Relaxed structures: I41/amd ThCl4(100) on Fm-3m Li2Se(111)

1 cell of ThCl4(100) on 4 of Li2Se(111), with [001] along [1-21]; the film is strained by −1.0% and −2.6% in the plane and +0.8% along its normal. The learned potential PET-MAD placed the film on the substrate, for up to three pairs of terminations. DFT then relaxed up to 6 Å on each side of the interface, with the rest of the substrate held and the rest of the film rigid, and the same atoms of each slab alone.

The interface (40 Cl, 48 Li, 24 Se and 10 Th atoms), relaxed in r2SCAN+rVV10:
122
Lattice="0 7.292 0 -8.4201 0 0 0 0 56" pbc="T T F"
Li -8.418 0.001 6.512
Li -4.208 0.001 6.512
Li -6.313 3.648 6.512
Li -2.103 3.648 6.512
Se -6.314 1.215 7.186
Se -2.104 1.215 7.186
Se -8.419 4.861 7.186
Se -4.209 4.861 7.186
Li -8.416 2.435 8.082
Li -4.206 2.435 8.082
Li -6.311 6.081 8.082
Li -2.101 6.081 8.082
Li -6.316 1.214 9.774
Li -2.106 1.214 9.774
Li -4.211 4.86 9.774
Li -0.001 4.86 9.774
Se -4.213 2.43 10.646
Se -0.003 2.43 10.646
Se -6.318 6.076 10.646
Se -2.108 6.076 10.646
Li -4.21 0 11.487
Li 0 0 11.487
Li -6.315 3.646 11.487
Li -2.105 3.646 11.487
Li -4.21 2.431 13.206
Li 0 2.431 13.206
Li -6.315 6.077 13.206
Li -2.105 6.077 13.206
Se -4.21 0 14.065
Se 0 0 14.065
Se -6.315 3.646 14.065
Se -2.105 3.646 14.065
Li -6.315 1.215 14.925
Li -2.105 1.215 14.925
Li -4.21 4.861 14.925
Li 0 4.861 14.925
Li -4.21 0 16.643
Li 0 0 16.643
Li -6.315 3.646 16.643
Li -2.105 3.646 16.643
Se -6.315 1.215 17.503
Se -2.105 1.215 17.503
Se -4.21 4.861 17.503
Se 0 4.861 17.503
Li -4.21 2.431 18.362
Li 0 2.431 18.362
Li -6.315 6.077 18.362
Li -2.105 6.077 18.362
Li -6.315 1.215 20.081
Li -2.105 1.215 20.081
Li -4.21 4.861 20.081
Li 0 4.861 20.081
Se -4.209 2.426 20.931
Se 0.001 2.428 20.938
Se -6.321 6.076 20.942
Se -2.103 6.079 20.939
Li -0.002 0.003 21.825
Li -6.313 3.641 21.806
Li -2.104 3.649 21.804
Li -4.214 7.282 21.807
Li -4.203 2.416 23.483
Li -0.007 2.425 23.504
Li -6.327 6.068 23.508
Li -2.102 6.081 23.507
Se -0.01 0.008 24.447
Se -6.305 3.631 24.39
Se -2.103 3.644 24.383
Se -4.216 7.272 24.399
Li -6.308 1.21 25.069
Li -2.128 1.225 25.124
Li -4.207 4.842 25.051
Li -0.001 4.853 25.086
Cl -3.73 2.084 27.478
Cl -8.134 4.556 27.602
Cl -6.42 1.478 29.787
Cl -1.179 1.469 29.888
Cl -5.391 4.612 29.912
Th -3.799 2.294 30.013
Th -8.01 3.801 30.028
Cl -2.211 4.602 30.103
Cl -7.972 6.305 31.508
Cl -3.836 7.103 31.499
Cl -3.858 2.759 32.716
Cl -8.02 3.333 32.713
Th -3.827 0.33 34.225
Cl -6.478 0.914 34.223
Cl -1.194 0.922 34.231
Cl -5.38 5.196 34.226
Cl -2.246 5.19 34.233
Th -8.028 5.779 34.226
Cl -3.87 2.734 35.846
Cl -8.001 3.372 35.846
Cl -8.071 6.38 36.891
Cl -3.802 7.02 36.895
Cl -6.457 1.544 38.519
Cl -1.169 1.55 38.512
Th -3.818 2.133 38.512
Th -8.037 3.976 38.512
Cl -5.404 4.568 38.517
Cl -2.268 4.56 38.509
Cl -8.08 6.38 40.132
Cl -3.791 7.018 40.132
Cl -3.861 2.734 41.178
Cl -8.012 3.374 41.181
Th -3.827 0.33 42.799
Cl -6.478 0.914 42.796
Cl -1.194 0.922 42.804
Cl -5.38 5.196 42.799
Cl -2.246 5.19 42.806
Th -8.028 5.779 42.799
Cl -3.846 2.769 44.297
Cl -8.034 3.339 44.299
Cl -8.017 6.301 45.524
Cl -3.82 7.102 45.527
Th -3.812 2.312 46.995
Th -8.022 3.8 46.995
Cl -6.424 1.479 47.117
Cl -1.199 1.478 47.114
Cl -5.408 4.632 47.12
Cl -2.215 4.633 47.09
Cl -3.817 1.966 49.523
Cl -8.034 4.16 49.521

The strained slab of I41/amd ThCl4(100) alone (40 Cl and 10 Th atoms), relaxed in r2SCAN+rVV10:
50
Lattice="0 7.292 0 -8.4201 0 0 0 0 35.84" pbc="T T F"
Cl -3.845 1.951 6.902
Cl -8.039 4.192 6.905
Cl -1.206 1.484 9.319
Cl -5.417 4.633 9.341
Cl -6.44 1.486 9.362
Th -3.822 2.31 9.42
Th -8.032 3.807 9.419
Cl -2.23 4.63 9.358
Cl -8.04 6.303 10.912
Cl -3.818 7.107 10.911
Cl -3.843 2.773 12.12
Cl -8.049 3.344 12.119
Th -3.838 0.333 13.632
Cl -6.489 0.917 13.629
Cl -1.205 0.925 13.637
Cl -5.39 5.199 13.632
Cl -2.257 5.193 13.639
Th -8.038 5.782 13.632
Cl -3.881 2.737 15.252
Cl -8.012 3.375 15.252
Cl -8.082 6.383 16.297
Cl -3.813 7.023 16.301
Cl -6.467 1.547 17.925
Cl -1.18 1.553 17.919
Th -3.828 2.136 17.919
Th -8.048 3.979 17.918
Cl -5.415 4.571 17.924
Cl -2.279 4.563 17.916
Cl -8.091 6.383 19.539
Cl -3.802 7.021 19.539
Cl -3.872 2.737 20.584
Cl -8.023 3.377 20.587
Th -3.838 0.333 22.205
Cl -6.489 0.917 22.202
Cl -1.205 0.925 22.21
Cl -5.39 5.199 22.205
Cl -2.257 5.193 22.212
Th -8.038 5.782 22.206
Cl -3.856 2.772 23.703
Cl -8.045 3.342 23.705
Cl -8.027 6.304 24.931
Cl -3.831 7.105 24.934
Th -3.822 2.315 26.402
Th -8.032 3.803 26.402
Cl -6.434 1.482 26.523
Cl -1.21 1.481 26.52
Cl -5.419 4.635 26.526
Cl -2.226 4.636 26.497
Cl -3.828 1.969 28.929
Cl -8.044 4.163 28.927
